Relaxed structures from a DFT study of a neutral O atom on N's site in clean GaN(11-20)

They can include metastable forms and reference structures, such as a clean host or a free molecule. Learned potentials proposed many of the starting structures, and made any amorphous part.

A slab (Ga64H16N63O, net moment 1 μB), relaxed in r2SCAN+rVV10 with the first 32 atoms held:
144
Lattice="11.0051 0 0 0 10.3482 0 0 0 25" pbc="T T F"
H 1.093 2.071 6
H 6.595 2.071 6
H 4.41 4.658 6
H 9.912 4.658 6
H 1.093 7.245 6
H 6.595 7.245 6
H 4.41 9.832 6
H 9.912 9.832 6
H 4.145 2.281 6.458
H 9.648 2.281 6.458
H 1.357 4.868 6.458
H 6.86 4.868 6.458
H 4.145 7.455 6.458
H 9.648 7.455 6.458
H 1.357 10.042 6.458
H 6.86 10.042 6.458
Ga 3.668 0 7.284
Ga 9.171 0 7.284
N 3.668 1.949 7.284
N 9.171 1.949 7.284
Ga 1.834 2.587 7.284
Ga 7.337 2.587 7.284
N 1.834 4.536 7.284
N 7.337 4.536 7.284
Ga 3.668 5.174 7.284
Ga 9.171 5.174 7.284
N 3.668 7.123 7.284
N 9.171 7.123 7.284
Ga 1.834 7.761 7.284
Ga 7.337 7.761 7.284
N 1.834 9.71 7.284
N 7.337 9.71 7.284
Ga 0.894 0.029 8.866
Ga 6.396 0.029 8.866
N 0.937 1.974 8.892
N 6.439 1.974 8.89
Ga 4.608 2.616 8.866
Ga 10.112 2.616 8.865
N 4.566 4.561 8.891
N 10.069 4.561 8.89
Ga 0.894 5.204 8.865
Ga 6.396 5.204 8.863
N 0.937 7.149 8.892
N 6.439 7.149 8.892
Ga 4.608 7.791 8.866
Ga 10.111 7.791 8.865
N 4.565 9.736 8.892
N 10.068 9.736 8.892
N 7.329 4.563 10.447
Ga 3.659 0.028 10.474
Ga 9.162 0.027 10.473
N 3.678 1.977 10.453
N 9.18 1.977 10.45
Ga 1.843 2.613 10.474
Ga 7.345 2.613 10.471
N 1.826 4.564 10.452
Ga 3.66 5.201 10.47
Ga 9.163 5.201 10.47
N 3.677 7.151 10.453
N 9.18 7.151 10.452
Ga 1.842 7.789 10.474
Ga 7.345 7.789 10.473
N 1.824 9.738 10.453
N 7.327 9.738 10.453
Ga 6.414 0.027 12.049
Ga 10.092 2.612 12.047
Ga 0.914 5.2 12.047
Ga 6.416 5.201 12.038
Ga 4.588 7.79 12.048
Ga 10.092 7.788 12.047
Ga 0.912 0.027 12.05
N 0.922 1.976 12.058
N 6.422 1.975 12.053
Ga 4.587 2.61 12.053
N 4.583 4.562 12.052
N 10.086 4.562 12.053
N 0.922 7.149 12.059
N 6.423 7.15 12.058
N 4.579 9.737 12.06
N 10.082 9.737 12.058
N 3.672 1.979 13.645
N 9.169 1.974 13.633
Ga 7.333 2.606 13.647
N 1.834 4.56 13.639
N 7.339 4.56 13.624
Ga 3.667 5.196 13.635
Ga 9.174 5.198 13.642
N 3.669 7.147 13.64
N 9.172 7.148 13.639
Ga 7.338 7.789 13.649
N 1.83 9.736 13.642
N 7.333 9.736 13.641
Ga 3.666 0.031 13.653
Ga 9.169 0.025 13.651
Ga 1.836 2.607 13.655
Ga 1.833 7.787 13.652
Ga 0.909 0.029 15.222
Ga 6.408 0.027 15.222
N 0.918 1.979 15.238
N 6.423 1.974 15.227
Ga 10.084 2.607 15.217
N 4.585 4.562 15.223
N 10.08 4.563 15.231
Ga 0.909 5.199 15.215
Ga 6.417 5.207 15.186
N 0.927 7.15 15.243
N 6.429 7.156 15.242
Ga 4.59 7.797 15.214
Ga 10.092 7.791 15.218
N 4.569 9.741 15.241
N 10.074 9.74 15.241
Ga 4.587 2.602 15.256
N 3.669 1.988 16.843
N 9.143 1.969 16.823
N 1.841 4.548 16.842
N 7.345 4.541 16.791
Ga 3.636 5.195 16.787
N 3.669 7.127 16.837
N 9.163 7.14 16.832
N 1.835 9.727 16.838
N 7.326 9.735 16.845
Ga 3.651 0.047 16.878
Ga 9.147 0.025 16.877
Ga 1.853 2.592 16.881
Ga 7.305 2.595 16.876
Ga 9.163 5.194 16.856
Ga 1.848 7.785 16.879
Ga 7.35 7.795 16.878
Ga 6.299 5.318 18.136
Ga 0.73 0.145 18.214
Ga 6.238 0.19 18.229
Ga 10.242 2.727 18.198
Ga 0.727 5.314 18.21
Ga 4.766 7.913 18.203
Ga 10.265 7.904 18.21
O 4.648 4.53 18.254
N 0.901 1.955 18.414
N 6.392 2.003 18.417
N 10.063 4.541 18.41
N 0.928 7.123 18.422
N 6.42 7.106 18.431
N 4.584 9.713 18.409
N 10.069 9.711 18.42
Ga 4.566 2.576 18.56

A slab (Ga64H16N63O, net moment 1 μB), relaxed in r2SCAN+rVV10 with the first 32 atoms held:
144
Lattice="11.0051 0 0 0 10.3482 0 0 0 25" pbc="T T F"
H 1.093 2.071 6
H 6.595 2.071 6
H 4.41 4.658 6
H 9.912 4.658 6
H 1.093 7.245 6
H 6.595 7.245 6
H 4.41 9.832 6
H 9.912 9.832 6
H 4.145 2.281 6.458
H 9.648 2.281 6.458
H 1.357 4.868 6.458
H 6.86 4.868 6.458
H 4.145 7.455 6.458
H 9.648 7.455 6.458
H 1.357 10.042 6.458
H 6.86 10.042 6.458
Ga 3.668 0 7.284
Ga 9.171 0 7.284
N 3.668 1.949 7.284
N 9.171 1.949 7.284
Ga 1.834 2.587 7.284
Ga 7.337 2.587 7.284
N 1.834 4.536 7.284
N 7.337 4.536 7.284
Ga 3.668 5.174 7.284
Ga 9.171 5.174 7.284
N 3.668 7.123 7.284
N 9.171 7.123 7.284
Ga 1.834 7.761 7.284
Ga 7.337 7.761 7.284
N 1.834 9.71 7.284
N 7.337 9.71 7.284
Ga 0.894 0.029 8.865
Ga 6.396 0.029 8.865
N 0.937 1.974 8.892
N 6.439 1.974 8.891
Ga 4.609 2.617 8.866
Ga 10.112 2.616 8.865
N 4.566 4.562 8.892
N 10.069 4.561 8.891
Ga 0.894 5.204 8.866
Ga 6.396 5.204 8.864
N 0.937 7.149 8.892
N 6.439 7.149 8.892
Ga 4.608 7.791 8.866
Ga 10.111 7.791 8.865
N 4.565 9.736 8.892
N 10.068 9.735 8.891
N 7.328 4.564 10.45
Ga 3.659 0.027 10.473
Ga 9.162 0.027 10.472
N 3.678 1.977 10.452
N 9.18 1.977 10.45
Ga 1.843 2.614 10.473
Ga 7.345 2.614 10.471
N 1.826 4.564 10.452
Ga 3.66 5.201 10.474
Ga 9.163 5.201 10.471
N 3.677 7.151 10.452
N 9.18 7.151 10.451
Ga 1.842 7.788 10.473
Ga 7.345 7.789 10.473
N 1.824 9.738 10.452
N 7.327 9.738 10.452
Ga 0.913 0.026 12.048
Ga 6.414 0.025 12.047
Ga 4.59 2.614 12.048
Ga 10.094 2.612 12.045
Ga 0.916 5.2 12.049
Ga 6.416 5.201 12.043
Ga 4.587 7.788 12.049
Ga 10.092 7.788 12.046
N 0.923 1.976 12.058
N 6.424 1.975 12.055
N 4.582 4.563 12.06
N 10.086 4.562 12.055
N 0.921 7.149 12.057
N 6.423 7.15 12.058
N 4.58 9.737 12.057
N 10.083 9.736 12.056
Ga 9.168 0.022 13.648
N 3.672 1.976 13.639
N 9.173 1.973 13.635
Ga 7.339 2.613 13.643
N 1.837 4.561 13.639
N 7.335 4.563 13.634
Ga 9.171 5.198 13.643
N 3.669 7.148 13.639
N 9.169 7.148 13.635
N 1.831 9.736 13.638
N 7.332 9.734 13.638
Ga 3.667 0.025 13.65
Ga 1.836 2.61 13.651
Ga 3.671 5.198 13.655
Ga 1.832 7.785 13.651
Ga 7.335 7.784 13.653
Ga 0.91 0.027 15.217
Ga 6.413 0.022 15.218
N 0.931 1.979 15.24
N 6.43 1.983 15.23
Ga 4.587 2.612 15.223
Ga 10.1 2.611 15.21
N 4.585 4.563 15.249
N 10.084 4.563 15.228
Ga 0.924 5.201 15.221
Ga 6.394 5.211 15.197
N 6.428 7.142 15.244
N 0.918 7.153 15.237
Ga 4.586 7.791 15.221
Ga 10.084 7.786 15.216
N 4.574 9.743 15.238
N 10.075 9.737 15.237
O 7.396 4.509 16.695
N 3.677 1.979 16.838
N 9.17 1.967 16.823
N 1.856 4.56 16.831
N 9.149 7.123 16.828
N 3.656 7.15 16.824
N 1.833 9.73 16.829
N 7.331 9.714 16.828
Ga 3.65 0.033 16.878
Ga 9.146 0.01 16.87
Ga 1.859 2.615 16.879
Ga 7.352 2.57 16.859
Ga 3.696 5.212 16.902
Ga 9.183 5.192 16.857
Ga 1.841 7.784 16.871
Ga 7.324 7.751 16.903
Ga 0.733 0.139 18.206
Ga 6.23 0.136 18.205
Ga 10.266 2.722 18.207
Ga 4.778 2.765 18.222
Ga 0.744 5.314 18.199
Ga 4.754 7.912 18.198
Ga 10.252 7.894 18.21
N 0.927 1.95 18.418
N 6.435 1.952 18.396
N 10.072 4.533 18.398
N 4.587 4.563 18.437
N 0.917 7.125 18.416
N 6.406 7.143 18.436
N 4.557 9.725 18.425
N 10.07 9.707 18.411
Ga 6.291 5.312 18.824

A slab (Ga64H16N63O, net moment 1 μB), relaxed in r2SCAN+rVV10 with the first 32 atoms held:
144
Lattice="11.0051 0 0 0 10.3482 0 0 0 25" pbc="T T F"
H 1.093 2.071 6
H 6.595 2.071 6
H 4.41 4.658 6
H 9.912 4.658 6
H 1.093 7.245 6
H 6.595 7.245 6
H 4.41 9.832 6
H 9.912 9.832 6
H 4.145 2.281 6.458
H 9.648 2.281 6.458
H 1.357 4.868 6.458
H 6.86 4.868 6.458
H 4.145 7.455 6.458
H 9.648 7.455 6.458
H 1.357 10.042 6.458
H 6.86 10.042 6.458
Ga 3.668 0 7.284
Ga 9.171 0 7.284
N 3.668 1.949 7.284
N 9.171 1.949 7.284
Ga 1.834 2.587 7.284
Ga 7.337 2.587 7.284
N 1.834 4.536 7.284
N 7.337 4.536 7.284
Ga 3.668 5.174 7.284
Ga 9.171 5.174 7.284
N 3.668 7.123 7.284
N 9.171 7.123 7.284
Ga 1.834 7.761 7.284
Ga 7.337 7.761 7.284
N 1.834 9.71 7.284
N 7.337 9.71 7.284
Ga 0.893 0.029 8.865
Ga 6.396 0.029 8.865
N 0.937 1.975 8.892
N 6.439 1.975 8.891
Ga 4.609 2.615 8.865
Ga 10.111 2.616 8.866
N 4.567 4.561 8.894
N 10.068 4.561 8.892
Ga 0.893 5.204 8.866
Ga 6.397 5.205 8.865
N 0.937 7.148 8.892
N 6.439 7.149 8.892
Ga 4.609 7.791 8.866
Ga 10.112 7.791 8.866
N 4.565 9.736 8.892
N 10.068 9.736 8.891
Ga 3.657 0.027 10.473
Ga 9.162 0.027 10.474
N 3.677 1.977 10.452
N 9.18 1.976 10.451
Ga 1.841 2.613 10.474
Ga 7.347 2.613 10.472
N 1.825 4.564 10.455
N 7.327 4.563 10.452
Ga 3.658 5.203 10.469
Ga 9.163 5.202 10.473
N 3.677 7.151 10.454
N 9.181 7.151 10.452
Ga 1.841 7.789 10.475
Ga 7.347 7.79 10.472
N 1.823 9.738 10.452
N 7.327 9.739 10.451
Ga 0.911 0.025 12.049
Ga 6.416 0.025 12.049
Ga 4.592 2.608 12.044
Ga 0.908 5.201 12.049
Ga 6.42 5.207 12.044
Ga 4.591 7.791 12.048
N 0.921 1.976 12.058
N 6.423 1.975 12.056
Ga 10.089 2.61 12.05
N 4.585 4.56 12.065
N 10.082 4.56 12.059
N 0.922 7.148 12.06
N 6.423 7.152 12.056
Ga 10.089 7.788 12.051
N 4.578 9.738 12.059
N 10.082 9.736 12.058
N 3.668 1.986 13.638
N 9.17 1.974 13.638
Ga 7.338 2.605 13.649
N 1.836 4.558 13.65
N 7.325 4.558 13.637
Ga 3.636 5.217 13.601
N 3.672 7.142 13.647
N 9.167 7.147 13.639
N 1.832 9.736 13.639
N 7.332 9.737 13.64
Ga 3.664 0.02 13.652
Ga 9.171 0.022 13.655
Ga 1.824 2.605 13.657
Ga 9.175 5.198 13.652
Ga 1.826 7.789 13.658
Ga 7.335 7.789 13.651
Ga 0.908 0.024 15.228
Ga 6.418 0.021 15.228
N 0.922 1.976 15.241
N 6.426 1.989 15.241
Ga 4.587 2.535 15.23
Ga 10.087 2.61 15.227
O 4.584 4.554 15.213
N 10.076 4.563 15.239
Ga 0.904 5.207 15.23
Ga 6.481 5.22 15.228
N 6.417 7.144 15.24
N 0.922 7.153 15.241
Ga 4.586 7.793 15.233
Ga 10.086 7.788 15.227
N 4.573 9.742 15.241
N 10.076 9.737 15.239
N 3.663 1.975 16.832
N 9.165 1.962 16.833
N 1.831 4.548 16.833
N 7.327 4.547 16.83
N 3.665 7.137 16.836
N 9.163 7.135 16.834
N 1.832 9.727 16.836
N 7.336 9.725 16.832
Ga 3.65 0.014 16.891
Ga 9.158 0.016 16.883
Ga 1.835 2.599 16.885
Ga 7.35 2.599 16.895
Ga 9.159 5.191 16.884
Ga 1.834 7.784 16.885
Ga 7.348 7.783 16.894
Ga 3.599 5.227 16.998
Ga 0.742 0.132 18.24
Ga 6.255 0.127 18.243
Ga 10.25 2.713 18.238
Ga 10.251 7.893 18.238
Ga 4.749 2.695 18.261
Ga 0.732 5.302 18.258
Ga 6.272 5.311 18.258
Ga 4.749 7.899 18.261
N 0.925 1.948 18.433
N 6.435 1.945 18.438
N 4.597 4.52 18.414
N 10.061 4.529 18.431
N 0.923 7.119 18.428
N 6.43 7.129 18.437
N 4.57 9.717 18.433
N 10.071 9.709 18.43

A slab (Ga64H16N63O, net moment 1 μB), relaxed in r2SCAN+rVV10 with the first 32 atoms held:
144
Lattice="11.0051 0 0 0 10.3482 0 0 0 25" pbc="T T F"
H 1.093 2.071 6
H 6.595 2.071 6
H 4.41 4.658 6
H 9.912 4.658 6
H 1.093 7.245 6
H 6.595 7.245 6
H 4.41 9.832 6
H 9.912 9.832 6
H 4.145 2.281 6.458
H 9.648 2.281 6.458
H 1.357 4.868 6.458
H 6.86 4.868 6.458
H 4.145 7.455 6.458
H 9.648 7.455 6.458
H 1.357 10.042 6.458
H 6.86 10.042 6.458
Ga 3.668 0 7.284
Ga 9.171 0 7.284
N 3.668 1.949 7.284
N 9.171 1.949 7.284
Ga 1.834 2.587 7.284
Ga 7.337 2.587 7.284
N 1.834 4.536 7.284
N 7.337 4.536 7.284
Ga 3.668 5.174 7.284
Ga 9.171 5.174 7.284
N 3.668 7.123 7.284
N 9.171 7.123 7.284
Ga 1.834 7.761 7.284
Ga 7.337 7.761 7.284
N 1.834 9.71 7.284
N 7.337 9.71 7.284
Ga 0.894 0.029 8.866
Ga 6.395 0.029 8.865
N 0.937 1.974 8.891
N 6.439 1.976 8.892
Ga 4.607 2.615 8.867
Ga 10.113 2.615 8.865
N 4.566 4.561 8.894
N 10.068 4.561 8.892
Ga 0.894 5.204 8.865
Ga 6.394 5.205 8.86
N 0.937 7.148 8.891
N 6.439 7.148 8.893
Ga 4.606 7.791 8.867
Ga 10.113 7.792 8.864
N 4.565 9.736 8.891
N 10.068 9.736 8.891
N 9.179 7.153 10.449
Ga 3.658 0.026 10.474
Ga 9.163 0.026 10.475
N 3.678 1.977 10.452
N 9.18 1.976 10.45
Ga 1.841 2.611 10.476
Ga 7.349 2.61 10.47
N 1.823 4.561 10.452
N 7.331 4.562 10.457
Ga 3.654 5.201 10.474
Ga 9.166 5.208 10.47
N 3.677 7.149 10.452
Ga 1.84 7.788 10.476
Ga 7.347 7.793 10.472
N 1.824 9.737 10.451
N 7.325 9.741 10.452
Ga 10.094 2.607 12.049
Ga 6.383 5.219 11.998
Ga 10.09 7.789 12.049
Ga 0.914 0.024 12.053
Ga 6.412 0.022 12.051
N 0.919 1.974 12.056
N 6.425 1.989 12.057
Ga 4.579 2.607 12.057
N 4.586 4.559 12.063
N 10.071 4.559 12.056
Ga 0.917 5.199 12.052
N 0.915 7.147 12.054
N 6.426 7.142 12.058
Ga 4.581 7.79 12.054
N 4.581 9.738 12.054
N 10.081 9.737 12.057
N 3.668 1.971 13.637
N 9.17 1.984 13.638
N 1.833 4.557 13.633
O 7.34 4.552 13.61
N 3.665 7.147 13.632
N 9.16 7.136 13.633
N 1.83 9.732 13.634
N 7.332 9.735 13.634
Ga 3.665 0.021 13.659
Ga 9.171 0.017 13.658
Ga 7.334 2.535 13.663
Ga 1.831 2.607 13.66
Ga 3.665 5.201 13.663
Ga 9.234 5.212 13.662
Ga 1.828 7.783 13.656
Ga 7.33 7.785 13.661
Ga 0.909 0.021 15.224
Ga 6.411 0.016 15.235
N 0.924 1.972 15.237
N 6.429 1.98 15.236
Ga 4.584 2.604 15.235
Ga 10.094 2.604 15.241
N 4.583 4.554 15.223
N 10.074 4.555 15.235
Ga 0.921 5.193 15.23
N 0.916 7.144 15.229
N 6.426 7.138 15.223
Ga 4.582 7.785 15.225
Ga 10.086 7.782 15.234
N 4.574 9.735 15.234
N 10.073 9.732 15.234
Ga 6.373 5.219 15.356
N 3.673 1.959 16.833
N 9.171 1.951 16.837
N 1.851 4.546 16.819
N 7.345 4.539 16.826
N 3.657 7.129 16.812
N 9.166 7.128 16.83
N 1.829 9.718 16.822
N 7.333 9.707 16.823
Ga 3.648 0.015 16.888
Ga 9.144 0.007 16.887
Ga 1.86 2.602 16.886
Ga 7.353 2.612 16.904
Ga 3.686 5.189 16.913
Ga 9.14 5.182 16.899
Ga 1.848 7.773 16.874
Ga 7.337 7.752 16.907
Ga 0.737 0.127 18.213
Ga 6.217 0.105 18.213
Ga 4.772 2.746 18.239
Ga 10.271 2.717 18.222
Ga 0.758 5.306 18.208
Ga 4.767 7.869 18.208
Ga 10.262 7.884 18.22
N 0.933 1.935 18.419
N 6.417 1.909 18.403
N 4.596 4.546 18.425
N 10.102 4.526 18.409
N 0.93 7.118 18.415
N 6.418 7.11 18.414
N 4.546 9.684 18.421
N 10.075 9.696 18.419
Ga 6.399 5.224 18.574

A slab (Ga64H16N63O, net moment 1 μB), relaxed in r2SCAN+rVV10 with the first 32 atoms held:
144
Lattice="11.0051 0 0 0 10.3482 0 0 0 25" pbc="T T F"
H 1.093 2.071 6
H 6.595 2.071 6
H 4.41 4.658 6
H 9.912 4.658 6
H 1.093 7.245 6
H 6.595 7.245 6
H 4.41 9.832 6
H 9.912 9.832 6
H 4.145 2.281 6.458
H 9.648 2.281 6.458
H 1.357 4.868 6.458
H 6.86 4.868 6.458
H 4.145 7.455 6.458
H 9.648 7.455 6.458
H 1.357 10.042 6.458
H 6.86 10.042 6.458
Ga 3.668 0 7.284
Ga 9.171 0 7.284
N 3.668 1.949 7.284
N 9.171 1.949 7.284
Ga 1.834 2.587 7.284
Ga 7.337 2.587 7.284
N 1.834 4.536 7.284
N 7.337 4.536 7.284
Ga 3.668 5.174 7.284
Ga 9.171 5.174 7.284
N 3.668 7.123 7.284
N 9.171 7.123 7.284
Ga 1.834 7.761 7.284
Ga 7.337 7.761 7.284
N 1.834 9.71 7.284
N 7.337 9.71 7.284
Ga 0.892 0.028 8.867
Ga 6.399 0.028 8.868
N 0.938 1.975 8.891
N 6.439 1.974 8.891
Ga 4.612 2.609 8.863
Ga 10.11 2.612 8.869
N 4.571 4.558 8.901
N 10.066 4.558 8.892
Ga 0.887 5.204 8.864
Ga 6.402 5.21 8.863
N 0.938 7.147 8.892
N 6.438 7.15 8.891
Ga 4.611 7.796 8.865
Ga 10.11 7.791 8.869
N 4.565 9.738 8.893
N 10.067 9.735 8.891
Ga 3.622 5.223 10.421
Ga 3.656 0.021 10.476
Ga 9.165 0.024 10.48
N 3.677 1.988 10.452
N 9.179 1.975 10.452
Ga 1.831 2.606 10.481
Ga 7.349 2.606 10.474
N 1.826 4.559 10.459
N 7.316 4.559 10.452
Ga 9.168 5.201 10.478
N 3.68 7.145 10.457
N 9.177 7.148 10.451
Ga 1.833 7.792 10.482
Ga 7.346 7.792 10.475
N 1.824 9.738 10.451
N 7.326 9.738 10.453
O 4.581 4.556 12.047
Ga 0.91 0.02 12.06
Ga 6.422 0.017 12.06
N 0.919 1.971 12.058
N 6.423 1.984 12.058
Ga 4.587 2.525 12.059
Ga 10.087 2.606 12.06
N 10.079 4.557 12.058
Ga 0.903 5.203 12.059
Ga 6.488 5.219 12.059
N 0.918 7.147 12.058
N 6.415 7.141 12.057
Ga 4.587 7.793 12.06
Ga 10.085 7.785 12.06
N 4.58 9.74 12.058
N 10.082 9.732 12.058
N 3.668 1.98 13.641
N 9.17 1.966 13.641
N 1.835 4.551 13.63
N 7.323 4.55 13.641
N 3.672 7.137 13.633
N 9.168 7.139 13.64
N 1.832 9.73 13.64
N 7.334 9.73 13.64
Ga 3.664 0.013 13.671
Ga 9.173 0.015 13.665
Ga 1.823 2.598 13.665
Ga 7.339 2.598 13.674
Ga 3.628 5.216 13.731
Ga 9.175 5.191 13.668
Ga 1.824 7.783 13.663
Ga 7.338 7.783 13.672
Ga 0.91 0.015 15.239
Ga 6.416 0.015 15.24
N 0.925 1.967 15.243
N 6.428 1.966 15.246
Ga 4.594 2.597 15.245
Ga 10.09 2.599 15.238
N 4.583 4.549 15.232
N 10.076 4.551 15.241
Ga 0.904 5.19 15.241
Ga 6.419 5.197 15.245
N 0.926 7.139 15.24
N 6.428 7.143 15.244
Ga 4.593 7.783 15.242
Ga 10.09 7.777 15.237
N 4.575 9.73 15.242
N 10.078 9.727 15.243
N 3.666 1.952 16.839
N 9.169 1.951 16.841
N 1.836 4.539 16.835
N 7.338 4.538 16.839
N 3.667 7.125 16.835
N 9.17 7.125 16.839
N 1.834 9.712 16.839
N 7.338 9.713 16.84
Ga 3.652 0.005 16.897
Ga 9.157 0.005 16.895
Ga 1.847 2.592 16.894
Ga 7.351 2.592 16.9
Ga 3.652 5.182 16.905
Ga 9.157 5.181 16.896
Ga 1.847 7.767 16.893
Ga 7.352 7.769 16.899
Ga 0.747 0.119 18.246
Ga 6.251 0.118 18.247
Ga 10.257 2.705 18.245
Ga 0.749 5.292 18.248
Ga 4.753 7.879 18.249
Ga 10.258 7.881 18.244
Ga 4.752 2.701 18.252
Ga 6.255 5.292 18.251
N 0.929 1.935 18.435
N 6.431 1.934 18.438
N 4.577 4.52 18.431
N 10.077 4.522 18.434
N 0.93 7.109 18.433
N 6.431 7.109 18.436
N 4.573 9.695 18.434
N 10.076 9.696 18.435

A slab (Ga64H16N63O, net moment 1 μB), relaxed in r2SCAN+rVV10 with the first 32 atoms held:
144
Lattice="11.0051 0 0 0 10.3482 0 0 0 25" pbc="T T F"
H 1.093 2.071 6
H 6.595 2.071 6
H 4.41 4.658 6
H 9.912 4.658 6
H 1.093 7.245 6
H 6.595 7.245 6
H 4.41 9.832 6
H 9.912 9.832 6
H 4.145 2.281 6.458
H 9.648 2.281 6.458
H 1.357 4.868 6.458
H 6.86 4.868 6.458
H 4.145 7.455 6.458
H 9.648 7.455 6.458
H 1.357 10.042 6.458
H 6.86 10.042 6.458
Ga 3.668 0 7.284
Ga 9.171 0 7.284
N 3.668 1.949 7.284
N 9.171 1.949 7.284
Ga 1.834 2.587 7.284
Ga 7.337 2.587 7.284
N 1.834 4.536 7.284
N 7.337 4.536 7.284
Ga 3.668 5.174 7.284
Ga 9.171 5.174 7.284
N 3.668 7.123 7.284
N 9.171 7.123 7.284
Ga 1.834 7.761 7.284
Ga 7.337 7.761 7.284
N 1.834 9.71 7.284
N 7.337 9.71 7.284
Ga 0.893 0.029 8.865
Ga 6.397 0.03 8.865
N 0.937 1.975 8.892
N 6.439 1.975 8.891
Ga 4.609 2.615 8.865
Ga 10.111 2.616 8.866
N 4.567 4.561 8.893
N 10.068 4.561 8.892
Ga 0.893 5.204 8.865
Ga 6.398 5.204 8.866
N 0.937 7.148 8.891
N 6.439 7.148 8.891
Ga 4.609 7.791 8.865
Ga 10.111 7.791 8.866
N 4.566 9.736 8.892
N 10.068 9.735 8.891
Ga 3.658 0.027 10.471
Ga 9.162 0.027 10.474
N 3.677 1.978 10.452
N 9.181 1.976 10.452
Ga 1.841 2.614 10.474
Ga 7.346 2.614 10.473
N 1.825 4.564 10.454
N 7.327 4.564 10.453
Ga 3.659 5.202 10.469
Ga 9.163 5.201 10.474
N 3.677 7.151 10.453
N 9.18 7.15 10.451
Ga 1.84 7.789 10.473
Ga 7.346 7.79 10.471
N 1.824 9.738 10.45
N 7.327 9.738 10.45
Ga 0.91 0.025 12.047
Ga 6.417 0.025 12.049
Ga 4.594 2.609 12.044
Ga 0.908 5.2 12.048
Ga 6.422 5.206 12.05
Ga 4.592 7.791 12.045
N 0.921 1.976 12.057
N 6.425 1.974 12.056
Ga 10.089 2.61 12.052
N 4.586 4.56 12.062
N 10.082 4.56 12.059
N 0.921 7.148 12.057
N 6.422 7.152 12.051
Ga 10.088 7.786 12.051
N 4.578 9.738 12.056
N 10.082 9.735 12.056
Ga 3.665 0.022 13.649
N 3.67 1.988 13.637
N 9.17 1.972 13.639
N 1.841 4.558 13.644
N 7.319 4.561 13.642
Ga 3.642 5.215 13.601
N 3.671 7.14 13.641
N 9.166 7.144 13.635
N 1.833 9.737 13.634
N 7.332 9.733 13.635
Ga 9.168 0.021 13.653
Ga 1.825 2.606 13.655
Ga 7.337 2.611 13.652
Ga 9.169 5.194 13.657
Ga 1.827 7.788 13.653
Ga 7.332 7.782 13.65
Ga 0.904 0.025 15.219
Ga 6.42 0.02 15.224
N 0.925 1.977 15.238
N 6.429 1.985 15.237
Ga 4.595 2.535 15.229
Ga 10.088 2.612 15.227
O 4.585 4.549 15.201
N 10.083 4.561 15.235
Ga 0.908 5.205 15.224
N 6.414 7.138 15.227
N 0.919 7.153 15.23
Ga 4.591 7.792 15.223
Ga 10.081 7.783 15.223
N 4.573 9.743 15.233
N 10.075 9.734 15.235
Ga 6.487 5.213 15.269
N 3.672 1.978 16.827
N 9.169 1.955 16.833
N 7.323 4.547 16.84
N 1.855 4.554 16.816
N 3.658 7.137 16.812
N 9.163 7.128 16.827
N 1.831 9.727 16.822
N 7.335 9.709 16.818
Ga 3.647 0.018 16.882
Ga 9.146 0.01 16.878
Ga 1.851 2.606 16.878
Ga 7.354 2.619 16.9
Ga 9.136 5.178 16.886
Ga 1.839 7.785 16.866
Ga 7.332 7.752 16.9
Ga 3.642 5.232 17.009
Ga 0.735 0.133 18.212
Ga 6.227 0.105 18.207
Ga 4.785 2.74 18.235
Ga 10.266 2.717 18.216
Ga 0.738 5.312 18.205
Ga 4.777 7.886 18.211
Ga 10.254 7.89 18.212
N 0.934 1.943 18.417
N 6.425 1.91 18.408
N 4.628 4.542 18.405
N 10.09 4.526 18.409
N 0.927 7.123 18.409
N 6.421 7.125 18.421
N 4.546 9.699 18.417
N 10.074 9.702 18.417
Ga 6.435 5.234 18.583
